Relaxed point defects in CsDy5S8 (C2/m)

Each is one defect in a periodic cell, named by the atoms that it adds and removes. Nearby atoms may have rearranged, and its site needn't be the most stable one. Unless it was free, the lattice is the bulk crystal's, which may come from another functional.

Rb in place of one Dy atom (Cs4Dy19RbS32, charge -2), loosely relaxed in r2SCAN+rVV10:
56
Lattice="-10.1297 -5.9594 -0.104 -7.793 1.9865 -9.3866 2.3367 -7.9458 -9.2826" pbc="T T T"
S -14.987 -9.508 -16.044
S -10.907 -7.949 -15.445
S -7.903 -5.962 -15.411
Rb -13.396 -11.904 -15.236
Dy -13.504 -7.969 -14.629
Dy -6.578 -7.913 -14.009
Dy -6.629 -3.973 -14.04
Dy -9.912 -9.948 -13.571
Dy -9.919 -5.965 -13.572
S -12.45 -9.835 -12.725
S -15.501 -7.951 -12.72
S -12.479 -5.941 -12.716
S -5.396 -9.952 -12.619
S -2.326 -8.065 -12.605
S -5.483 -5.916 -12.594
S -8.758 -7.938 -12.29
S -8.783 -3.963 -12.29
S -8.732 -11.938 -12.246
Dy -3.305 -5.971 -11.014
Dy -13.4 -7.946 -10.934
Dy -13.491 -3.986 -10.878
Dy -3.353 -9.949 -10.8
Cs -7.554 -5.957 -9.47
S -11.186 -3.968 -9.476
Cs -7.574 -2.076 -9.545
Cs -7.993 -9.818 -9.428
S -11.192 -7.982 -9.388
S -4.35 -7.917 -9.423
S -14.405 -5.973 -9.401
S -4.315 -3.988 -9.438
S -14.417 -2.017 -9.38
S -1.102 -9.901 -9.292
S -1.131 -5.952 -9.303
Cs 2.107 -7.944 -9.157
Dy -12.115 -5.936 -7.959
Dy -2.172 -7.928 -7.871
Dy -2.157 -3.982 -7.854
Dy -12.116 -2.008 -7.944
S -7.155 -0.411 -6.65
S -6.847 -7.882 -6.462
S -6.853 -4.045 -6.47
S -12.817 -4.005 -6.157
S -10.117 -6.038 -6.104
S -10.187 -1.955 -6.056
S -3.125 -1.97 -6.057
S -3.129 -5.961 -6.039
S -0.172 -3.932 -5.968
Dy -5.716 -1.974 -5.227
Dy -5.671 -5.963 -5.138
Dy -8.949 -7.972 -4.708
Dy -8.97 -3.977 -4.746
Dy -12.262 -5.952 -4.297
Dy -2.156 -3.95 -4.155
S -7.74 -5.956 -3.316
S -4.72 -3.99 -3.31
S -0.939 -1.985 -2.875

Rb in place of one Dy atom (Cs4Dy19RbS32), relaxed in r2SCAN+rVV10:
56
Lattice="-10.1297 -5.9594 -0.104 -7.793 1.9865 -9.3866 2.3367 -7.9458 -9.2826" pbc="T T T"
S -14.861 -9.684 -16.034
Rb -3.268 -6.389 -15.56
S -10.826 -7.976 -15.416
S -7.881 -6.038 -15.317
Dy -13.477 -8.036 -14.649
Dy -6.606 -3.974 -14.101
Dy -6.682 -7.829 -13.617
Dy -9.954 -5.911 -13.552
Dy -10.058 -9.887 -13.499
S -15.492 -7.961 -12.763
S -12.488 -9.83 -12.691
S -2.385 -8.031 -12.69
S -12.498 -5.941 -12.689
S -5.428 -5.858 -12.596
S -5.424 -9.981 -12.548
S -8.745 -11.865 -12.287
S -8.763 -3.94 -12.318
S -8.868 -7.924 -12.183
Dy -3.286 -5.955 -10.982
Dy -13.458 -7.921 -10.921
Dy -13.488 -3.958 -10.875
Dy -3.32 -9.888 -10.79
Cs -7.519 -2.082 -9.734
S -11.181 -3.941 -9.494
S -11.241 -7.935 -9.393
S -4.289 -7.896 -9.382
Cs -7.582 -5.939 -9.398
S -4.323 -3.981 -9.421
S -14.355 -1.966 -9.378
Cs -7.989 -9.84 -9.33
S -1.056 -9.825 -9.32
Cs 2.071 -7.894 -9.284
S -14.432 -5.918 -9.33
S -1.121 -5.915 -9.293
Dy -12.069 -5.898 -7.958
Dy -12.082 -1.924 -8.015
Dy -2.106 -7.885 -7.829
Dy -2.169 -3.943 -7.85
S -7.863 -0.758 -6.63
S -6.836 -7.944 -6.467
S -6.837 -4.076 -6.433
S -9.639 -1.865 -6.333
S -10.128 -6.007 -6.085
S -12.704 -3.794 -6.146
S -3.195 -1.894 -6.068
S -3.117 -5.943 -6.023
S -0.152 -3.93 -6.002
Dy -5.659 -6.036 -5.144
Dy -5.723 -2.123 -5.108
Dy -8.945 -7.99 -4.735
Dy -8.943 -4.05 -4.665
Dy -12.273 -5.934 -4.294
Dy -2.137 -3.939 -4.177
S -7.733 -5.989 -3.304
S -4.721 -3.968 -3.339
S -0.951 -1.951 -2.909

Rb in place of one Dy atom (Cs4Dy19RbS32, charge +2), loosely relaxed in r2SCAN+rVV10:
56
Lattice="-10.1297 -5.9594 -0.104 -7.793 1.9865 -9.3866 2.3367 -7.9458 -9.2826" pbc="T T T"
S -12.013 -9.815 -18.643
S -14.539 -9.939 -15.926
S -7.853 -5.847 -15.524
S -10.697 -7.858 -15.35
Dy -13.352 -7.925 -14.761
Dy -3.221 -5.874 -14.304
Dy -6.507 -7.821 -14.118
Dy -6.499 -3.927 -14.075
Dy -9.803 -9.844 -13.499
Dy -9.776 -5.887 -13.507
S -12.365 -9.737 -12.87
S -15.393 -7.853 -12.888
S -12.393 -5.922 -12.782
S -5.354 -5.862 -12.781
S -5.265 -9.83 -12.671
S -2.276 -8.01 -12.679
S -8.607 -3.89 -12.257
S -8.657 -11.87 -12.225
S -8.556 -7.86 -12.234
Dy -13.367 -8.033 -11.069
Dy -13.368 -4.091 -11.081
Rb -5.548 -7.11 -10.064
S -14.433 -6.008 -9.602
S -2.438 -5.785 -9.648
Cs -17.483 -3.939 -9.595
S -11.268 -7.881 -9.38
S -4.031 -4.374 -9.424
S -11.322 -3.893 -9.403
Cs -7.887 -1.823 -9.365
Cs -8.236 -9.992 -9.274
S -1.021 -9.767 -9.286
Cs -8.528 -5.706 -9.149
S -4.681 -9.801 -8.903
Dy -12.361 -5.885 -7.908
Dy -12.049 -1.892 -7.868
Dy -2.152 -7.968 -7.745
Dy -2.054 -3.838 -7.724
S -6.763 -7.834 -6.643
S -6.811 -3.907 -6.543
S -6.716 0.133 -6.529
S -10.191 -5.873 -6.124
S -13.135 -3.88 -6.114
S 0.007 -3.945 -6.062
S -10.085 -1.936 -6.103
S -3.02 -5.923 -6.02
S -3.045 -1.965 -6.047
Dy -5.607 -5.89 -5.296
Dy -5.625 -1.878 -5.3
Dy -8.886 -7.873 -4.83
Dy -8.881 -3.898 -4.712
Dy -12.188 -5.883 -4.249
Dy -2.009 -3.934 -4.147
S -7.63 -5.91 -3.426
S -4.601 -4.018 -3.382
S -0.823 -1.932 -2.94
Dy -5.364 -2.037 -1.782

Rb in place of one Dy atom (Cs4Dy19RbS32, charge +4), loosely relaxed in r2SCAN+rVV10:
56
Lattice="-10.1297 -5.9594 -0.104 -7.793 1.9865 -9.3866 2.3367 -7.9458 -9.2826" pbc="T T T"
S -14.68 -10.069 -15.854
S -11.008 -7.917 -15.539
S -8.024 -6.117 -15.44
Dy -13.583 -7.989 -14.674
Dy -6.895 -3.768 -14.502
Dy -3.17 -5.931 -14.393
Dy -6.718 -8.179 -14.193
Dy -9.988 -9.874 -13.802
Dy -10.131 -5.925 -13.526
S -15.696 -8.077 -12.929
S -12.506 -9.863 -12.818
S -12.671 -5.999 -12.784
S -5.484 -9.959 -12.742
S -2.405 -7.945 -12.702
S -8.743 -11.853 -12.489
S -8.754 -7.907 -12.457
S -8.701 -3.994 -12.466
Dy -13.698 -8.02 -11.085
Dy -3.347 -9.923 -11.029
Dy -13.607 -3.995 -11.026
Rb -10.745 -11.173 -10.347
S -3.652 -6.042 -10.176
Cs -17.491 -4.07 -9.695
S -14.579 -6.05 -9.565
S -11.366 -3.976 -9.556
Cs -7.327 -9.909 -9.503
S -4.61 -7.74 -9.475
S -1.295 -9.777 -9.366
S -11.553 -8.147 -9.445
S -4.616 -4.339 -9.429
Cs -8.057 -1.959 -9.41
Cs -8.223 -5.97 -9.327
Dy -12.34 -5.946 -8.082
Dy -12.344 -1.95 -8.134
Dy -2.467 -7.978 -7.859
S 0.014 -6.84 -7.65
Dy -2.58 -3.824 -7.646
S -6.949 -7.968 -6.562
S -6.86 -3.943 -6.626
S -6.932 0.167 -6.407
S -13.27 -3.946 -6.281
S -10.255 -2.01 -6.328
S -10.311 -5.993 -6.24
S -0.348 -3.737 -6.12
S -3.238 -1.91 -6.063
S -3.176 -5.984 -6.042
Dy -5.789 -5.968 -5.305
Dy -5.785 -1.939 -5.285
Dy -9.015 -4.022 -4.961
Dy -9.04 -7.909 -4.776
Dy -12.304 -5.947 -4.359
Dy -2.217 -3.915 -4.078
S -7.809 -5.91 -3.483
S -4.807 -3.971 -3.427
S -1.015 -1.928 -2.914
S -6.746 -3.893 -0.228

Rb in place of one Dy atom (Cs4Dy19RbS32, charge -1, atomic moments summing to 0.7 μB), relaxed in r2SCAN+rVV10:
56
Lattice="-10.1297 -5.9594 -0.104 -7.793 1.9865 -9.3866 2.3367 -7.9458 -9.2826" pbc="T T T"
S -14.925 -9.583 -16.049
S -10.883 -7.949 -15.444
Rb -3.257 -6.162 -15.373
S -7.891 -6.003 -15.364
Dy -13.492 -8.004 -14.633
Dy -6.614 -3.977 -14.077
Dy -6.643 -7.873 -13.786
Dy -9.942 -9.907 -13.569
Dy -9.942 -5.933 -13.573
S -12.437 -9.831 -12.726
S -2.35 -8.058 -12.654
S -15.502 -7.961 -12.737
S -12.491 -5.938 -12.702
S -5.415 -9.973 -12.558
S -5.434 -5.887 -12.622
S -8.747 -11.902 -12.259
S -8.774 -3.949 -12.313
S -8.819 -7.918 -12.228
Dy -3.282 -5.961 -11.019
Dy -13.429 -7.936 -10.938
Dy -13.495 -3.974 -10.876
Dy -3.339 -9.921 -10.79
Cs -7.57 -2.089 -9.636
S -11.188 -3.956 -9.48
Cs -7.974 -9.831 -9.393
S -11.215 -7.964 -9.397
S -4.311 -7.897 -9.41
Cs -7.566 -5.951 -9.431
S -14.415 -5.949 -9.355
S -4.309 -3.991 -9.44
S -14.386 -1.996 -9.37
S -1.08 -9.861 -9.313
S -1.127 -5.93 -9.305
Cs 2.109 -7.928 -9.228
Dy -12.085 -5.928 -7.959
Dy -12.088 -1.955 -7.977
Dy -2.133 -7.903 -7.852
Dy -2.16 -3.964 -7.85
S -7.45 -0.565 -6.626
S -6.845 -7.911 -6.462
S -6.857 -4.06 -6.45
S -10.124 -6.02 -6.089
S -12.76 -3.902 -6.149
S -10.044 -1.934 -6.117
S -3.168 -1.929 -6.062
S -3.128 -5.948 -6.034
S -0.158 -3.931 -5.984
Dy -5.729 -2.052 -5.161
Dy -5.669 -5.998 -5.14
Dy -8.946 -7.983 -4.716
Dy -8.962 -4.005 -4.697
Dy -12.262 -5.95 -4.286
Dy -2.148 -3.941 -4.173
S -7.739 -5.972 -3.307
S -4.723 -3.98 -3.323
S -0.945 -1.974 -2.885

Rb in place of one Dy atom (Cs4Dy19RbS32, charge +1, atomic moments summing to 0.7 μB), loosely relaxed in r2SCAN+rVV10:
56
Lattice="-10.1297 -5.9594 -0.104 -7.793 1.9865 -9.3866 2.3367 -7.9458 -9.2826" pbc="T T T"
S -14.513 -9.946 -15.954
S -7.862 -5.847 -15.536
S -10.646 -7.875 -15.278
Dy -13.323 -7.903 -14.824
Dy -3.223 -5.891 -14.318
Dy -6.541 -7.841 -14.177
Dy -6.486 -3.928 -14.116
Dy -9.803 -9.853 -13.495
Dy -9.762 -5.897 -13.523
S -12.373 -9.746 -12.901
S -15.357 -7.875 -12.91
S -12.378 -5.926 -12.806
S -5.369 -5.883 -12.842
S -5.313 -9.825 -12.677
S -2.306 -8.022 -12.654
S -8.589 -3.894 -12.271
S -8.662 -11.894 -12.222
S -8.543 -7.869 -12.231
Dy -13.321 -8.01 -11.098
Dy -3.132 -9.992 -10.981
Dy -13.352 -4.054 -11.029
Rb -5.612 -6.961 -10.09
S -2.366 -5.747 -9.667
S -14.418 -6.045 -9.61
Cs -17.426 -4.007 -9.607
S -3.971 -4.35 -9.461
S -14.395 -2.044 -9.55
S -11.232 -7.878 -9.379
Cs -7.99 -10 -9.295
S -1.022 -9.817 -9.293
S -11.3 -3.894 -9.346
Cs -8.078 -1.84 -9.283
Cs -8.566 -5.727 -9.093
S -4.459 -9.371 -8.69
Dy -12.365 -5.895 -7.906
Dy -12.253 -1.876 -7.902
Dy -2.215 -7.987 -7.804
Dy -2.017 -3.837 -7.733
S -6.812 -7.799 -6.606
S -6.811 -3.91 -6.533
S -6.71 0.097 -6.532
S -10.212 -5.9 -6.096
S -13.15 -3.913 -6.107
S 0.023 -3.931 -6.065
S -10.148 -1.972 -6.134
S -3.022 -5.914 -6.03
S -3.05 -1.979 -6.049
Dy -5.606 -5.886 -5.264
Dy -5.624 -1.895 -5.257
Dy -8.875 -7.879 -4.783
Dy -8.898 -3.908 -4.726
Dy -12.217 -5.906 -4.232
Dy -2.014 -3.946 -4.154
S -7.627 -5.908 -3.415
S -4.599 -3.997 -3.375
S -0.839 -1.948 -2.923

Rb in place of one Dy atom (Cs4Dy19RbS32, charge +3, atomic moments summing to 0.7 μB), loosely relaxed in r2SCAN+rVV10:
56
Lattice="-10.1297 -5.9594 -0.104 -7.793 1.9865 -9.3866 2.3367 -7.9458 -9.2826" pbc="T T T"
S -12.01 -9.842 -18.63
S -14.543 -9.946 -15.92
S -7.859 -5.851 -15.507
S -10.686 -7.876 -15.312
Dy -13.358 -7.909 -14.787
Dy -3.208 -5.882 -14.313
Dy -6.5 -7.824 -14.127
Dy -6.51 -3.906 -14.095
Dy -9.786 -9.843 -13.479
Dy -9.766 -5.881 -13.482
S -12.376 -9.728 -12.869
S -15.384 -7.855 -12.894
S -12.393 -5.909 -12.784
S -5.344 -5.834 -12.791
S -5.26 -9.813 -12.653
S -2.291 -7.989 -12.641
S -8.591 -3.885 -12.251
S -8.647 -11.871 -12.212
S -8.526 -7.85 -12.224
Dy -13.33 -7.954 -11.099
Dy -13.373 -4.056 -11.07
Rb -5.594 -7.191 -10.112
S -14.424 -5.994 -9.6
S -2.361 -5.827 -9.629
S -3.95 -4.476 -9.58
Cs -17.489 -3.949 -9.596
S -11.271 -7.872 -9.369
S -11.316 -3.893 -9.397
Cs -7.905 -1.817 -9.35
Cs -8.253 -10.003 -9.251
S -1.024 -9.768 -9.271
Cs -8.519 -5.701 -9.123
S -4.695 -9.841 -8.863
Dy -12.358 -5.875 -7.897
Dy -12.045 -1.895 -7.864
Dy -2.159 -7.999 -7.707
Dy -2.075 -3.81 -7.717
S -6.772 -7.827 -6.654
S -6.798 -3.897 -6.545
S -6.705 0.136 -6.525
S -10.201 -5.856 -6.106
S -13.118 -3.861 -6.094
S -0.016 -3.929 -6.075
S -10.082 -1.94 -6.09
S -3.02 -5.919 -6.032
S -3.045 -1.957 -6.038
Dy -5.614 -5.887 -5.299
Dy -5.623 -1.875 -5.285
Dy -8.886 -7.865 -4.828
Dy -8.877 -3.895 -4.693
Dy -12.193 -5.883 -4.224
Dy -2.007 -3.931 -4.133
S -7.625 -5.909 -3.428
S -4.604 -4.006 -3.386
S -0.82 -1.931 -2.934
Dy -5.366 -2.045 -1.755
